Relaxed structures from a DFT study of an adatom of Al on free-standing monolayer phosphorene

They can include metastable forms and reference structures, such as a clean host or a free molecule. Learned potentials proposed many of the starting structures, and made any amorphous part.

A slab (AlP144, charge +2, net moment 1 μB), relaxed in r2SCAN+rVV10:
145
Lattice="19.7268 0 0 0 27.5215 0 0 0 18" pbc="T T F"
P 18.084 25.644 6.996
P 0.007 27.096 7.04
P 16.433 27.095 7.039
P 1.663 25.63 7.142
P 14.777 25.629 7.142
P 18.084 2.794 7.178
P 4.945 25.636 7.211
P 8.22 25.64 7.232
P 11.495 25.636 7.21
P 3.303 27.113 7.182
P 6.582 27.113 7.228
P 9.858 27.113 7.228
P 13.138 27.113 7.181
P 1.63 2.71 7.318
P 4.932 2.714 7.312
P 8.22 2.724 7.307
P 11.508 2.714 7.31
P 14.811 2.709 7.318
P 0.029 4.228 7.317
P 16.411 4.228 7.315
P 3.284 22.504 7.317
P 6.575 22.495 7.315
P 9.864 22.495 7.314
P 13.155 22.504 7.316
P 16.446 22.495 7.306
P 19.72 22.495 7.306
P 3.28 4.17 7.368
P 6.572 4.188 7.359
P 9.867 4.188 7.357
P 13.161 4.17 7.366
P 1.642 21.034 7.374
P 4.926 21.035 7.377
P 8.22 21.029 7.374
P 11.514 21.034 7.377
P 14.797 21.033 7.374
P 18.083 21.02 7.364
P 1.646 7.318 7.459
P 4.928 7.308 7.462
P 8.22 7.306 7.463
P 11.512 7.308 7.461
P 14.794 7.318 7.458
P 18.083 7.325 7.451
P 0.004 8.789 7.495
P 3.291 8.782 7.502
P 6.575 8.769 7.503
P 9.865 8.769 7.503
P 13.149 8.782 7.501
P 16.436 8.789 7.494
P 1.645 16.45 7.521
P 14.795 16.45 7.522
P 18.083 16.448 7.519
P 4.931 16.456 7.524
P 8.22 16.46 7.524
P 11.509 16.456 7.524
P 0 17.916 7.486
P 3.286 17.92 7.486
P 6.574 17.921 7.487
P 9.866 17.921 7.487
P 13.154 17.92 7.486
P 16.44 17.916 7.486
P 1.645 11.885 7.556
P 4.932 11.886 7.557
P 8.22 11.886 7.556
P 11.508 11.886 7.557
P 14.795 11.885 7.556
P 18.083 11.885 7.556
P 6.576 13.349 7.562
P 9.864 13.349 7.562
P 0.001 13.352 7.561
P 3.288 13.351 7.561
P 13.151 13.351 7.562
P 16.439 13.352 7.561
P 18.083 24.875 9.131
P 16.505 0.361 9.152
P 19.662 0.362 9.153
P 18.083 1.895 9.222
P 3.291 0.339 9.304
P 13.149 0.339 9.302
P 6.578 0.372 9.339
P 9.863 0.372 9.338
P 1.64 24.904 9.271
P 4.936 24.865 9.324
P 8.22 24.85 9.339
P 11.504 24.865 9.324
P 14.799 24.903 9.27
P 1.628 1.785 9.388
P 4.921 1.826 9.377
P 8.22 1.841 9.377
P 11.519 1.826 9.375
P 14.812 1.784 9.388
P 16.446 4.957 9.442
P 19.721 4.957 9.444
P 0.01 23.426 9.36
P 3.275 23.42 9.373
P 6.572 23.39 9.378
P 9.868 23.39 9.378
P 13.165 23.42 9.372
P 16.43 23.426 9.36
P 3.281 4.946 9.48
P 6.573 4.946 9.476
P 9.867 4.946 9.474
P 13.16 4.946 9.477
P 1.641 6.421 9.52
P 4.928 6.412 9.525
P 8.22 6.41 9.526
P 11.512 6.411 9.524
P 14.798 6.421 9.518
P 18.083 6.431 9.51
P -0.001 18.807 9.548
P 3.285 18.813 9.549
P 6.573 18.818 9.55
P 9.866 18.817 9.55
P 13.155 18.813 9.549
P 16.44 18.807 9.548
P 1.639 20.281 9.493
P 4.928 20.284 9.498
P 8.22 20.281 9.496
P 11.512 20.283 9.498
P 14.8 20.281 9.494
P 18.083 20.276 9.485
P 0 9.563 9.606
P 3.288 9.563 9.611
P 6.575 9.561 9.611
P 9.865 9.561 9.611
P 13.152 9.563 9.611
P 16.44 9.563 9.606
P 1.644 11.034 9.636
P 4.933 11.031 9.637
P 8.22 11.026 9.635
P 11.507 11.031 9.637
P 14.796 11.034 9.636
P 18.083 11.036 9.636
P 0 14.188 9.646
P 3.288 14.191 9.647
P 6.576 14.195 9.646
P 9.864 14.195 9.646
P 13.152 14.19 9.647
P 16.44 14.188 9.646
P 1.643 15.661 9.627
P 4.931 15.661 9.629
P 8.22 15.662 9.63
P 11.509 15.661 9.63
P 14.796 15.661 9.628
P 18.083 15.661 9.625
Al 18.077 26.667 11.004

A slab (AlP144, charge +1), relaxed in r2SCAN+rVV10:
145
Lattice="19.7268 0 0 0 27.5215 0 0 0 18" pbc="T T F"
P 0 27.108 7.007
P 1.652 25.658 7.053
P 18.075 25.658 7.052
P 0 22.449 7.176
P 4.95 25.637 7.204
P 14.777 25.636 7.203
P 3.31 27.12 7.162
P 6.592 27.114 7.236
P 13.135 27.113 7.235
P 16.417 27.12 7.16
P 1.637 2.713 7.304
P 4.928 2.704 7.317
P 8.22 2.711 7.315
P 11.508 2.712 7.315
P 14.799 2.705 7.316
P 18.09 2.713 7.304
P 0 4.186 7.341
P 3.286 4.175 7.35
P 9.864 4.184 7.348
P 16.441 4.175 7.35
P 1.675 21.018 7.298
P 18.052 21.018 7.297
P 3.273 22.538 7.325
P 6.578 22.534 7.324
P 9.863 22.524 7.323
P 13.149 22.536 7.323
P 16.454 22.538 7.324
P 8.228 25.634 7.26
P 11.499 25.633 7.259
P 9.863 27.112 7.261
P 6.57 4.176 7.352
P 13.157 4.177 7.353
P 1.644 7.297 7.413
P 4.931 7.292 7.413
P 8.218 7.288 7.414
P 11.509 7.288 7.414
P 14.796 7.292 7.413
P 18.083 7.297 7.412
P 0 8.765 7.425
P 3.29 8.764 7.426
P 6.576 8.759 7.429
P 9.864 8.756 7.43
P 13.151 8.759 7.429
P 16.437 8.764 7.426
P 1.646 11.878 7.441
P 4.935 11.878 7.444
P 8.221 11.879 7.446
P 11.506 11.879 7.446
P 14.792 11.878 7.444
P 18.081 11.878 7.441
P 0 13.345 7.437
P 3.291 13.346 7.44
P 6.578 13.348 7.444
P 9.863 13.349 7.444
P 13.149 13.348 7.444
P 16.436 13.346 7.439
P 1.65 16.458 7.405
P 4.938 16.464 7.417
P 8.22 16.477 7.422
P 11.507 16.477 7.422
P 14.789 16.464 7.416
P 18.077 16.458 7.405
P 0 17.922 7.385
P 3.292 17.929 7.396
P 6.573 17.943 7.405
P 9.864 17.947 7.409
P 13.153 17.943 7.404
P 16.435 17.929 7.395
P 4.924 21.079 7.359
P 8.217 21.055 7.351
P 11.511 21.056 7.351
P 14.803 21.079 7.358
P 0 0.355 9.144
P 0 23.331 9.227
P 1.573 24.868 9.165
P 18.153 24.867 9.164
P 3.285 0.327 9.288
P 16.442 0.326 9.286
P 6.581 0.368 9.346
P 13.146 0.367 9.344
P 4.937 24.892 9.324
P 14.791 24.892 9.323
P 9.864 0.383 9.364
P 1.653 1.805 9.368
P 4.918 1.814 9.381
P 8.216 1.85 9.388
P 11.512 1.849 9.388
P 14.809 1.814 9.381
P 18.074 1.804 9.368
P 0 4.964 9.448
P 1.637 20.259 9.413
P 18.09 20.26 9.412
P 3.27 23.448 9.402
P 6.564 23.398 9.395
P 9.864 23.38 9.399
P 13.163 23.398 9.394
P 16.457 23.448 9.4
P 8.221 24.856 9.369
P 11.505 24.856 9.369
P 3.284 4.96 9.455
P 6.572 4.956 9.459
P 9.864 4.957 9.457
P 13.155 4.956 9.46
P 16.443 4.96 9.455
P 1.643 6.434 9.487
P 4.93 6.429 9.488
P 8.218 6.427 9.49
P 11.509 6.427 9.49
P 14.797 6.429 9.488
P 18.084 6.434 9.487
P 0 9.577 9.518
P 3.288 9.575 9.52
P 6.576 9.572 9.523
P 9.864 9.569 9.524
P 13.151 9.572 9.523
P 16.439 9.575 9.52
P 1.645 11.047 9.528
P 4.933 11.045 9.53
P 8.221 11.042 9.532
P 11.506 11.042 9.532
P 14.794 11.045 9.53
P 18.082 11.047 9.527
P 0 14.186 9.519
P 3.289 14.187 9.522
P 6.578 14.188 9.528
P 9.864 14.192 9.528
P 13.149 14.188 9.528
P 16.438 14.187 9.522
P 1.644 15.657 9.503
P 4.933 15.658 9.513
P 8.219 15.663 9.517
P 11.508 15.663 9.517
P 14.794 15.658 9.512
P 18.083 15.657 9.502
P 0 18.786 9.456
P 3.285 18.795 9.47
P 6.571 18.804 9.482
P 9.864 18.804 9.486
P 13.156 18.804 9.481
P 16.442 18.796 9.469
P 4.924 20.272 9.457
P 8.217 20.274 9.457
P 11.511 20.275 9.457
P 14.803 20.272 9.455
Al 0.001 26.083 10.993

A slab (AlP144, charge +1), relaxed in r2SCAN+rVV10:
145
Lattice="19.7268 0 0 0 27.5215 0 0 0 18" pbc="T T F"
P 1.736 25.615 7.105
P 17.991 25.615 7.106
P 0 27 7.267
P 0 22.393 7.36
P 1.69 20.983 7.489
P 18.037 20.983 7.489
P 3.287 22.507 7.528
P 6.577 22.528 7.536
P 9.864 22.519 7.539
P 13.15 22.528 7.536
P 16.44 22.507 7.529
P 8.227 25.644 7.511
P 11.501 25.644 7.511
P 4.935 25.7 7.474
P 14.792 25.7 7.475
P 6.602 27.14 7.526
P 9.864 27.122 7.541
P 13.125 27.14 7.526
P 3.281 27.171 7.461
P 16.446 27.172 7.462
P 8.215 2.709 7.647
P 11.512 2.709 7.647
P 1.651 16.449 7.613
P 18.076 16.449 7.613
P 4.94 16.455 7.626
P 8.221 16.469 7.629
P 11.506 16.469 7.63
P 14.787 16.455 7.626
P 0 17.91 7.599
P 3.294 17.919 7.61
P 6.575 17.935 7.615
P 9.864 17.94 7.615
P 13.152 17.935 7.615
P 16.433 17.919 7.61
P 8.218 21.05 7.562
P 11.509 21.05 7.562
P 4.938 21.053 7.567
P 14.79 21.053 7.567
P 4.918 2.693 7.677
P 14.809 2.693 7.678
P 3.265 4.15 7.735
P 6.559 4.167 7.687
P 9.864 4.178 7.668
P 13.168 4.167 7.687
P 16.462 4.15 7.735
P 1.642 7.277 7.74
P 4.933 7.284 7.698
P 8.217 7.28 7.689
P 11.51 7.28 7.689
P 14.795 7.285 7.698
P 18.085 7.277 7.74
P 0 8.747 7.717
P 3.283 8.748 7.706
P 9.864 8.747 7.684
P 16.444 8.748 7.706
P 6.577 8.755 7.684
P 13.15 8.755 7.684
P 1.645 11.867 7.676
P 4.934 11.87 7.671
P 8.222 11.873 7.668
P 11.505 11.873 7.668
P 14.793 11.87 7.671
P 18.082 11.867 7.676
P 0 13.335 7.663
P 3.289 13.337 7.662
P 6.577 13.341 7.66
P 9.864 13.345 7.657
P 13.15 13.341 7.66
P 16.438 13.337 7.662
P 1.596 2.695 7.811
P 18.131 2.695 7.811
P 0 4.2 7.763
P 1.599 24.819 9.185
P 18.129 24.82 9.186
P 0 23.332 9.382
P 6.598 0.333 9.649
P 13.129 0.333 9.649
P 3.23 0.353 9.649
P 16.496 0.353 9.649
P 1.638 20.245 9.609
P 18.089 20.245 9.609
P 3.278 23.424 9.615
P 6.561 23.379 9.612
P 9.864 23.356 9.621
P 13.167 23.379 9.612
P 16.449 23.424 9.615
P 8.222 24.832 9.608
P 11.506 24.832 9.608
P 4.938 24.878 9.568
P 14.79 24.878 9.568
Al 0.001 26.735 9.602
P 9.864 0.364 9.659
P 4.933 1.766 9.725
P 8.219 1.83 9.713
P 11.508 1.83 9.713
P 14.794 1.766 9.725
P 0 14.186 9.74
P 3.29 14.186 9.741
P 6.58 14.185 9.742
P 9.864 14.189 9.74
P 13.148 14.185 9.742
P 16.438 14.186 9.741
P 1.645 15.654 9.713
P 4.935 15.655 9.724
P 8.22 15.66 9.726
P 11.507 15.66 9.726
P 14.792 15.655 9.724
P 18.083 15.654 9.713
P 0 18.774 9.668
P 3.287 18.783 9.685
P 6.577 18.788 9.695
P 9.864 18.794 9.694
P 13.151 18.788 9.695
P 16.44 18.783 9.685
P 4.929 20.256 9.667
P 8.217 20.264 9.667
P 11.51 20.264 9.668
P 14.798 20.256 9.667
P 0 5.017 9.844
P 3.303 5.002 9.819
P 6.575 4.981 9.781
P 9.864 4.978 9.766
P 13.152 4.981 9.781
P 16.424 5.002 9.819
P 8.221 6.449 9.777
P 11.506 6.449 9.777
P 1.662 6.477 9.84
P 4.945 6.468 9.787
P 14.782 6.468 9.787
P 18.065 6.477 9.84
P 0 9.599 9.793
P 3.292 9.594 9.786
P 6.579 9.589 9.77
P 9.864 9.584 9.769
P 13.148 9.589 9.77
P 16.435 9.595 9.786
P 1.648 11.065 9.773
P 4.938 11.062 9.766
P 8.223 11.058 9.761
P 11.504 11.058 9.761
P 14.789 11.062 9.766
P 18.079 11.065 9.773
P 1.814 2.03 9.944
P 17.913 2.03 9.944
P 0 1.112 10.895

A slab (AlP144, net moment 1 μB), relaxed in r2SCAN+rVV10:
145
Lattice="19.7268 0 0 0 27.5215 0 0 0 18" pbc="T T F"
P 1.71 25.598 7.209
P 18.018 25.599 7.209
P 0 27.033 7.173
P 0 17.921 7.434
P 3.29 17.919 7.434
P 6.575 17.922 7.439
P 9.863 17.922 7.437
P 13.152 17.921 7.439
P 16.437 17.919 7.434
P 1.659 21.04 7.386
P 4.943 21.032 7.403
P 14.784 21.032 7.402
P 18.068 21.039 7.386
P 8.217 21.051 7.408
P 11.51 21.051 7.407
P 0 22.493 7.35
P 3.303 22.511 7.401
P 6.572 22.522 7.404
P 9.863 22.521 7.408
P 13.155 22.522 7.403
P 16.424 22.51 7.399
P 4.923 25.701 7.447
P 8.221 25.661 7.447
P 11.506 25.661 7.446
P 14.805 25.701 7.446
P 8.22 11.862 7.548
P 11.507 11.862 7.548
P 0 13.328 7.522
P 3.287 13.329 7.521
P 6.576 13.33 7.519
P 9.864 13.332 7.518
P 13.152 13.33 7.519
P 16.441 13.329 7.521
P 4.934 16.449 7.459
P 14.793 16.448 7.459
P 1.644 16.452 7.458
P 8.22 16.451 7.459
P 11.506 16.451 7.459
P 18.083 16.452 7.458
P 6.586 27.146 7.498
P 9.864 27.133 7.497
P 13.141 27.146 7.497
P 3.26 27.156 7.473
P 16.467 27.156 7.472
P 4.918 2.7 7.644
P 8.215 2.712 7.613
P 11.513 2.712 7.613
P 14.81 2.699 7.645
P 6.561 4.171 7.647
P 9.864 4.179 7.631
P 13.167 4.17 7.647
P 4.934 7.286 7.629
P 8.218 7.28 7.623
P 11.51 7.28 7.623
P 14.794 7.286 7.629
P 0 8.746 7.631
P 3.284 8.748 7.622
P 9.864 8.746 7.605
P 16.443 8.748 7.622
P 6.578 8.755 7.603
P 13.149 8.755 7.602
P 1.644 11.859 7.557
P 4.931 11.861 7.551
P 14.796 11.861 7.551
P 18.084 11.859 7.557
P 0.001 4.213 7.72
P 3.271 4.164 7.689
P 16.456 4.164 7.689
P 1.643 7.278 7.668
P 18.085 7.278 7.668
P 1.601 2.71 7.773
P 18.127 2.71 7.772
P 1.582 24.829 9.331
P 18.145 24.829 9.332
P 0 18.773 9.514
P 3.283 18.775 9.512
P 6.577 18.766 9.52
P 9.864 18.773 9.515
P 13.151 18.766 9.519
P 16.444 18.775 9.511
P 1.64 20.245 9.491
P 4.932 20.237 9.501
P 8.217 20.239 9.502
P 11.51 20.239 9.501
P 14.795 20.237 9.5
P 18.087 20.245 9.491
P 0 23.304 9.45
P 6.561 23.34 9.496
P 9.864 23.328 9.5
P 13.166 23.34 9.495
P 3.282 23.359 9.494
P 16.445 23.357 9.493
P 4.926 24.82 9.512
P 8.217 24.795 9.518
P 11.51 24.795 9.517
P 14.802 24.819 9.511
Al 0 26.796 9.502
P 6.592 0.339 9.619
P 13.136 0.339 9.619
P 3.23 0.383 9.646
P 9.864 0.363 9.618
P 16.498 0.382 9.645
P 0 14.197 9.594
P 3.287 14.197 9.593
P 6.576 14.195 9.592
P 9.864 14.194 9.591
P 13.151 14.195 9.592
P 16.44 14.197 9.592
P 1.644 15.666 9.564
P 4.932 15.664 9.564
P 8.221 15.664 9.563
P 11.507 15.664 9.562
P 14.795 15.664 9.563
P 18.084 15.666 9.564
P 4.937 1.786 9.698
P 8.22 1.83 9.677
P 11.508 1.83 9.677
P 14.79 1.786 9.698
P 6.575 5.001 9.734
P 9.864 4.997 9.721
P 13.153 5.001 9.734
P 4.946 6.49 9.726
P 8.222 6.469 9.718
P 11.506 6.469 9.718
P 14.782 6.49 9.725
P 0 9.617 9.7
P 3.291 9.614 9.694
P 6.578 9.61 9.68
P 9.864 9.606 9.68
P 13.15 9.61 9.679
P 16.436 9.614 9.694
P 1.647 11.084 9.666
P 4.936 11.082 9.658
P 8.222 11.078 9.653
P 11.505 11.078 9.653
P 14.791 11.082 9.658
P 18.081 11.084 9.666
P 0 5.04 9.797
P 3.305 5.025 9.769
P 16.423 5.025 9.769
P 1.662 6.5 9.777
P 18.065 6.5 9.777
P 1.817 2.079 9.911
P 17.91 2.078 9.911
P 0 1.166 10.827

A slab (AlP144, net moment 1 μB), relaxed in r2SCAN+rVV10:
145
Lattice="19.7268 0 0 0 27.5215 0 0 0 18" pbc="T T F"
P 18.006 25.549 7.089
P 1.695 25.623 7.31
P 19.683 26.984 7.339
P 1.683 20.977 7.425
P 18.057 20.989 7.427
P 0.013 22.417 7.351
P 16.419 22.471 7.44
P 14.769 25.645 7.423
P -0.001 17.897 7.522
P 3.292 17.904 7.532
P 6.574 17.913 7.535
P 9.861 17.916 7.535
P 13.148 17.912 7.536
P 16.434 17.902 7.528
P 4.936 21.038 7.482
P 8.211 21.044 7.484
P 11.497 21.036 7.48
P 14.769 21.009 7.466
P 3.287 22.497 7.458
P 6.569 22.519 7.469
P 9.856 22.511 7.467
P 13.144 22.505 7.459
P 4.898 25.723 7.506
P 8.204 25.661 7.488
P 11.491 25.651 7.463
P 9.852 27.129 7.517
P 13.137 27.124 7.476
P 16.446 27.092 7.458
P 6.575 27.151 7.547
P 8.222 2.717 7.641
P 11.528 2.725 7.622
P 1.647 11.864 7.646
P 4.936 11.869 7.64
P 8.223 11.871 7.636
P 11.507 11.871 7.636
P 14.796 11.867 7.639
P 18.084 11.864 7.646
P 0.002 13.332 7.623
P 3.289 13.334 7.621
P 6.579 13.339 7.618
P 9.865 13.341 7.617
P 13.152 13.338 7.618
P 16.441 13.334 7.621
P 1.649 16.433 7.554
P 4.936 16.438 7.562
P 8.219 16.445 7.563
P 11.503 16.445 7.563
P 14.788 16.437 7.559
P 18.078 16.433 7.551
P 3.24 27.186 7.555
P 4.922 2.708 7.689
P 14.821 2.718 7.651
P 3.28 4.177 7.727
P 6.568 4.176 7.68
P 9.872 4.183 7.655
P 13.173 4.196 7.659
P 16.457 4.201 7.713
P 1.652 7.298 7.722
P 4.941 7.303 7.675
P 8.224 7.297 7.667
P 11.515 7.297 7.665
P 14.792 7.306 7.673
P 18.09 7.292 7.72
P 0.005 8.762 7.696
P 3.293 8.769 7.684
P 6.586 8.773 7.663
P 9.868 8.764 7.663
P 13.148 8.778 7.66
P 16.447 8.763 7.685
P 1.605 2.726 7.804
P 18.136 2.762 7.843
P 0.02 4.248 7.756
P 18.11 24.723 9.171
P 0.01 23.298 9.404
P 1.605 24.813 9.384
P 1.64 20.231 9.541
P 18.084 20.235 9.541
P 3.266 23.349 9.549
P 13.153 23.342 9.543
P 16.427 23.342 9.527
P 11.505 24.807 9.547
P 14.789 24.827 9.51
P 13.174 0.334 9.593
P 16.66 0.312 9.619
P 9.881 0.368 9.632
P 3.288 18.768 9.604
P 6.574 18.773 9.61
P 9.858 18.777 9.609
P 13.143 18.769 9.611
P 16.438 18.769 9.599
P 19.724 18.764 9.59
P 4.929 20.241 9.582
P 8.214 20.246 9.585
P 11.504 20.244 9.583
P 14.79 20.235 9.572
P 9.858 23.34 9.552
P 6.558 23.351 9.554
P 4.911 24.819 9.565
P 8.212 24.809 9.565
Al 18.999 27.039 9.595
P 3.23 0.396 9.715
P 6.6 0.354 9.665
P 4.942 1.8 9.745
P 8.237 1.837 9.705
P 11.544 1.819 9.678
P 14.835 1.772 9.678
P 9.873 4.995 9.747
P 6.584 9.605 9.749
P 9.867 9.601 9.748
P 13.149 9.604 9.748
P 1.651 11.078 9.749
P 4.942 11.079 9.741
P 8.226 11.074 9.735
P 11.507 11.075 9.735
P 14.793 11.075 9.739
P 18.082 11.078 9.749
P 0 14.192 9.697
P 3.289 14.192 9.697
P 6.579 14.191 9.696
P 9.863 14.193 9.695
P 13.149 14.192 9.696
P 16.439 14.192 9.696
P 1.644 15.661 9.662
P 4.934 15.66 9.668
P 8.22 15.664 9.669
P 11.506 15.663 9.668
P 14.794 15.661 9.666
P 18.083 15.661 9.66
P 3.312 5.032 9.81
P 6.584 5.004 9.767
P 13.161 4.999 9.756
P 16.422 5.032 9.801
P 0.013 5.056 9.837
P 1.677 6.517 9.826
P 4.956 6.494 9.764
P 8.233 6.467 9.755
P 11.514 6.466 9.752
P 14.78 6.498 9.763
P 18.068 6.506 9.823
P 0.003 9.612 9.774
P 3.298 9.61 9.765
P 16.438 9.607 9.766
P 1.831 2.099 9.941
P 17.908 2.2 10.001
P 0.002 1.283 10.911

A slab (AlP144, net moment 1 μB), relaxed in r2SCAN+rVV10:
145
Lattice="19.7268 0 0 0 27.5215 0 0 0 18" pbc="T T F"
P 18.085 25.632 7.03
P -0.001 27.086 7.112
P 16.444 27.087 7.112
P 18.083 2.755 7.211
P 1.657 25.627 7.19
P 4.938 25.634 7.243
P 11.502 25.635 7.24
P 14.783 25.629 7.187
P 3.295 27.11 7.219
P 13.145 27.111 7.216
P 1.64 2.709 7.312
P 4.926 2.705 7.31
P 8.219 2.715 7.309
P 11.512 2.707 7.305
P 14.797 2.712 7.306
P 0.021 4.202 7.306
P 3.284 4.179 7.344
P 6.569 4.18 7.338
P 9.868 4.181 7.335
P 13.152 4.183 7.337
P 16.419 4.204 7.302
P 1.649 21.032 7.35
P 14.794 21.035 7.348
P 18.084 21.031 7.334
P 0.002 22.498 7.304
P 3.281 22.516 7.321
P 6.575 22.511 7.321
P 9.865 22.511 7.319
P 13.16 22.517 7.319
P 16.442 22.5 7.303
P 8.22 25.639 7.261
P 6.578 27.112 7.257
P 9.861 27.113 7.255
P 1.648 7.305 7.396
P 4.927 7.294 7.404
P 8.219 7.296 7.403
P 11.511 7.294 7.401
P 14.79 7.305 7.392
P 18.083 7.302 7.393
P 0.002 8.769 7.419
P 3.291 8.772 7.424
P 6.573 8.763 7.425
P 9.864 8.763 7.424
P 13.147 8.773 7.421
P 16.438 8.769 7.417
P 1.647 16.455 7.436
P 4.93 16.462 7.439
P 8.22 16.463 7.438
P 11.51 16.462 7.437
P 14.794 16.455 7.434
P 18.084 16.456 7.432
P 0.002 17.923 7.415
P 3.285 17.929 7.42
P 6.574 17.93 7.42
P 9.866 17.93 7.419
P 13.155 17.93 7.417
P 16.439 17.923 7.414
P 4.925 21.047 7.356
P 8.221 21.041 7.353
P 11.516 21.047 7.353
P 1.645 11.879 7.452
P 4.931 11.879 7.457
P 8.219 11.88 7.454
P 11.508 11.879 7.455
P 14.794 11.879 7.45
P 18.083 11.88 7.451
P 0.001 13.347 7.456
P 3.288 13.349 7.459
P 6.575 13.348 7.459
P 9.864 13.348 7.457
P 13.151 13.349 7.456
P 16.439 13.347 7.454
P 16.528 0.352 9.234
P 19.636 0.353 9.233
P 18.085 24.857 9.17
P 3.281 0.353 9.334
P 13.16 0.357 9.329
P 18.081 1.926 9.288
P 1.63 24.877 9.313
P 11.509 24.855 9.349
P 14.81 24.879 9.309
P 6.573 0.384 9.36
P 9.868 0.386 9.357
P 1.616 1.79 9.393
P 4.913 1.842 9.382
P 11.527 1.844 9.376
P 14.823 1.795 9.387
P 8.22 1.854 9.383
P 6.572 4.961 9.444
P 9.867 4.961 9.442
P 13.158 4.962 9.445
P 16.448 4.959 9.424
P 19.717 4.96 9.427
P 18.084 20.261 9.449
P 3.274 23.4 9.39
P 6.572 23.378 9.392
P 9.869 23.378 9.391
P 13.167 23.401 9.387
P 16.444 23.395 9.377
P 19.723 23.392 9.378
P 8.221 24.844 9.364
P 4.932 24.853 9.351
P 3.28 4.961 9.451
P 1.634 6.428 9.47
P 4.927 6.432 9.479
P 8.219 6.428 9.476
P 11.511 6.433 9.476
P 14.804 6.428 9.466
P 18.082 6.438 9.468
P 3.287 9.57 9.526
P 6.576 9.568 9.524
P 9.863 9.568 9.522
P 13.152 9.57 9.523
P 16.441 9.567 9.521
P 19.724 9.567 9.523
P 1.641 11.038 9.538
P 4.933 11.039 9.541
P 8.22 11.04 9.538
P 11.507 11.039 9.539
P 14.798 11.038 9.536
P 18.082 11.04 9.538
P -0.001 14.179 9.546
P 3.288 14.181 9.547
P 6.578 14.182 9.545
P 9.863 14.182 9.544
P 13.152 14.181 9.544
P 16.441 14.179 9.544
P 1.642 15.65 9.535
P 4.932 15.651 9.536
P 8.22 15.655 9.535
P 11.508 15.652 9.534
P 14.797 15.65 9.533
P 18.083 15.65 9.533
P 3.287 18.791 9.497
P 6.576 18.794 9.494
P 9.866 18.794 9.493
P 13.155 18.792 9.493
P 16.444 18.787 9.491
P 19.722 18.787 9.492
P 1.639 20.257 9.461
P 4.929 20.263 9.463
P 8.221 20.265 9.462
P 11.512 20.264 9.46
P 14.802 20.258 9.459
Al 18.085 26.647 10.97

A slab (AlP144, charge +1), relaxed in HSE06:
145
Lattice="19.7035 0 0 0 27.4992 0 0 0 18" pbc="T T F"
P 1.652 25.649 7.025
P 18.052 25.649 7.025
P 0 27.098 6.998
P 0 22.428 7.12
P 3.308 27.109 7.139
P 16.395 27.109 7.138
P 1.674 20.999 7.236
P 18.03 20.999 7.236
P 4.944 25.625 7.167
P 8.218 25.62 7.222
P 11.486 25.62 7.222
P 14.76 25.625 7.166
P 6.585 27.101 7.211
P 9.852 27.097 7.236
P 13.119 27.101 7.21
P 1.636 2.715 7.297
P 4.923 2.704 7.309
P 8.21 2.711 7.307
P 11.493 2.711 7.307
P 14.78 2.704 7.309
P 18.068 2.715 7.297
P 0 4.187 7.336
P 3.284 4.174 7.345
P 6.564 4.175 7.346
P 9.852 4.182 7.341
P 13.14 4.175 7.346
P 16.42 4.174 7.345
P 1.647 16.44 7.338
P 4.932 16.447 7.348
P 14.772 16.447 7.348
P 18.056 16.44 7.338
P 0 17.904 7.317
P 3.288 17.912 7.326
P 6.566 17.925 7.334
P 9.852 17.928 7.337
P 13.137 17.925 7.333
P 16.416 17.912 7.326
P 8.208 21.04 7.284
P 11.496 21.04 7.283
P 4.919 21.061 7.292
P 14.784 21.06 7.291
P 3.27 22.52 7.266
P 6.57 22.518 7.263
P 9.852 22.51 7.262
P 13.133 22.518 7.262
P 16.434 22.52 7.264
P 1.642 7.286 7.4
P 4.925 7.28 7.401
P 8.209 7.277 7.402
P 11.495 7.277 7.402
P 14.779 7.28 7.401
P 18.061 7.286 7.4
P 6.568 8.747 7.409
P 9.852 8.744 7.41
P 13.135 8.747 7.409
P 0 8.753 7.405
P 3.286 8.751 7.407
P 16.418 8.751 7.407
P 1.644 11.859 7.399
P 4.929 11.859 7.402
P 8.211 11.86 7.405
P 11.492 11.86 7.404
P 14.775 11.859 7.402
P 18.06 11.859 7.399
P 0 13.326 7.384
P 3.286 13.327 7.387
P 6.57 13.329 7.391
P 9.852 13.33 7.392
P 13.133 13.329 7.391
P 16.417 13.327 7.386
P 8.211 16.458 7.353
P 11.493 16.458 7.353
P 0 0.349 9.118
P 1.573 24.836 9.11
P 18.13 24.836 9.11
P 0 23.305 9.161
P 3.282 0.324 9.256
P 16.421 0.324 9.255
P 6.573 0.36 9.314
P 9.852 0.375 9.332
P 13.13 0.36 9.314
P 1.65 1.799 9.343
P 18.054 1.798 9.343
P 1.636 20.237 9.337
P 18.068 20.237 9.336
P 3.266 23.416 9.331
P 6.556 23.369 9.327
P 9.852 23.352 9.331
P 13.147 23.369 9.326
P 16.438 23.416 9.33
P 8.211 24.827 9.313
P 11.493 24.827 9.312
P 4.93 24.861 9.267
P 14.773 24.861 9.266
P 4.914 1.809 9.359
P 8.206 1.842 9.365
P 11.497 1.842 9.364
P 14.789 1.809 9.358
P 0 4.964 9.431
P 3.28 4.96 9.438
P 6.565 4.955 9.441
P 9.852 4.955 9.438
P 13.138 4.955 9.441
P 16.423 4.96 9.438
P 0 14.177 9.45
P 1.642 15.646 9.427
P 4.927 15.648 9.435
P 14.777 15.648 9.435
P 18.062 15.646 9.427
P 8.209 15.653 9.439
P 11.494 15.653 9.439
P 0 18.764 9.377
P 3.282 18.774 9.389
P 6.565 18.783 9.399
P 9.852 18.784 9.402
P 13.139 18.783 9.398
P 16.421 18.774 9.389
P 4.919 20.25 9.375
P 14.785 20.25 9.375
P 8.207 20.253 9.375
P 11.496 20.253 9.375
P 1.642 6.433 9.466
P 4.925 6.428 9.467
P 8.209 6.425 9.468
P 11.495 6.426 9.468
P 14.779 6.427 9.467
P 18.062 6.433 9.466
P 0 9.576 9.482
P 3.284 9.575 9.484
P 6.568 9.571 9.487
P 9.852 9.569 9.487
P 13.136 9.571 9.486
P 16.42 9.575 9.484
P 1.642 11.046 9.48
P 4.927 11.044 9.483
P 8.211 11.041 9.485
P 11.493 11.041 9.485
P 14.776 11.044 9.483
P 18.061 11.046 9.48
P 3.285 14.178 9.453
P 6.57 14.18 9.458
P 9.852 14.184 9.457
P 13.134 14.18 9.457
P 16.419 14.178 9.452
Al 0 26.029 11.002
